Relaxed structures from a DFT study of gaseous TaCl3(OtBu); name: (tert-butoxo)trichlorotantalum

They can include metastable forms and fragments. An ion may have rearranged or come apart. Learned potentials proposed many of the starting structures.

The neutral form of TaCl3(OtBu) (4 C, 3 Cl, 9 H, 1 O and 1 Ta atoms, doublet), relaxed in ωB97X-D3(BJ):
18
pbc="F F F"
Ta -0.683 1.695 1.84
Cl -2.856 1.229 2.441
Cl -0.935 3.841 1.039
Cl 1.123 1.996 3.234
C 1.592 -0.949 -0.159
C 0.151 -0.468 -0.306
C 0.015 0.578 -1.41
C -0.819 -1.629 -0.508
O -0.208 0.156 0.945
H 1.675 -1.658 0.679
H 1.921 -1.454 -1.08
H 2.264 -0.1 0.035
H 0.686 1.432 -1.223
H -1.019 0.952 -1.466
H 0.277 0.143 -2.386
H -1.855 -1.262 -0.556
H -0.59 -2.158 -1.446
H -0.74 -2.343 0.326

The cation of TaCl3(OtBu) (4 C, 3 Cl, 9 H, 1 O and 1 Ta atoms, charge +1, singlet), relaxed in ωB97X-D3(BJ):
18
pbc="F F F"
Ta -0.658 1.004 2.387
Cl -2.396 -0.161 3.153
Cl -1.199 3.151 2.134
Cl 1.094 0.787 3.746
C 1.579 -0.721 -0.387
C 0.151 -0.224 -0.541
C 0.017 0.932 -1.519
C -0.853 -1.338 -0.782
O -0.214 0.352 0.803
H 1.646 -1.502 0.385
H 1.907 -1.156 -1.342
H 2.262 0.104 -0.135
H 0.706 1.75 -1.263
H -1.014 1.314 -1.542
H 0.271 0.574 -2.527
H -1.882 -0.947 -0.808
H -0.64 -1.804 -1.755
H -0.777 -2.116 -0.007

The anion of TaCl3(OtBu) (4 C, 3 Cl, 9 H, 1 O and 1 Ta atoms, charge -1, singlet), relaxed in ωB97X-D3(BJ):
18
pbc="F F F"
Ta -1.787 0.575 1.926
Cl -3.486 0.736 3.594
Cl -3.484 0.673 0.25
Cl -0.133 0.59 3.64
C 1.626 -0.717 0.261
C 0.399 -0.083 -0.402
C 0.788 1.174 -1.187
C -0.324 -1.087 -1.304
O -0.487 0.303 0.616
H 1.319 -1.592 0.855
H 2.363 -1.036 -0.495
H 2.099 0.004 0.945
H 1.267 1.903 -0.516
H -0.113 1.64 -1.615
H 1.486 0.928 -2.005
H -1.236 -0.629 -1.717
H 0.327 -1.415 -2.132
H -0.627 -1.967 -0.715

The neutral form of TaCl2(OtBu) (4 C, 2 Cl, 9 H, 1 O and 1 Ta atoms, singlet), relaxed in ωB97X-D3(BJ):
17
pbc="F F F"
Ta -2.472 1.406 0.056
Cl -4.257 0.413 1.07
Cl -2.544 3.466 -0.917
C 1.456 0.841 0.135
C 0.354 -0.205 -0.009
C 0.434 -0.931 -1.349
C 0.342 -1.181 1.165
O -0.901 0.499 0.015
H 1.412 1.563 -0.695
H 2.444 0.356 0.124
H 1.344 1.388 1.083
H 0.387 -0.211 -2.18
H -0.402 -1.64 -1.452
H 1.38 -1.489 -1.421
H -0.492 -1.892 1.065
H 0.229 -0.637 2.115
H 1.285 -1.749 1.196

The cation of TaCl2(OtBu) (4 C, 2 Cl, 9 H, 1 O and 1 Ta atoms, charge +1, doublet), relaxed in ωB97X-D3(BJ):
17
pbc="F F F"
Ta -2.468 1.401 0.045
Cl -4.178 0.438 1.11
Cl -2.548 3.39 -0.969
C 1.457 0.848 0.142
C 0.384 -0.218 -0.007
C 0.422 -0.921 -1.354
C 0.323 -1.179 1.168
O -0.923 0.525 0.012
H 1.422 1.566 -0.69
H 2.444 0.362 0.132
H 1.354 1.385 1.097
H 0.392 -0.197 -2.182
H -0.412 -1.631 -1.456
H 1.363 -1.487 -1.432
H -0.512 -1.887 1.059
H 0.222 -0.637 2.12
H 1.258 -1.758 1.204

The anion of TaCl2(OtBu) (4 C, 2 Cl, 9 H, 1 O and 1 Ta atoms, charge -1, doublet), relaxed in ωB97X-D3(BJ):
17
pbc="F F F"
Ta -2.45 1.406 0.067
Cl -4.604 0.68 0.772
Cl -2.95 3.656 -0.528
C 1.518 0.803 0.082
C 0.384 -0.223 -0.017
C 0.469 -1.001 -1.334
C 0.412 -1.178 1.181
O -0.836 0.471 0.005
H 1.465 1.502 -0.767
H 2.504 0.308 0.077
H 1.412 1.385 1.011
H 0.403 -0.305 -2.184
H -0.374 -1.705 -1.408
H 1.416 -1.564 -1.401
H -0.426 -1.889 1.113
H 0.298 -0.605 2.115
H 1.359 -1.743 1.217
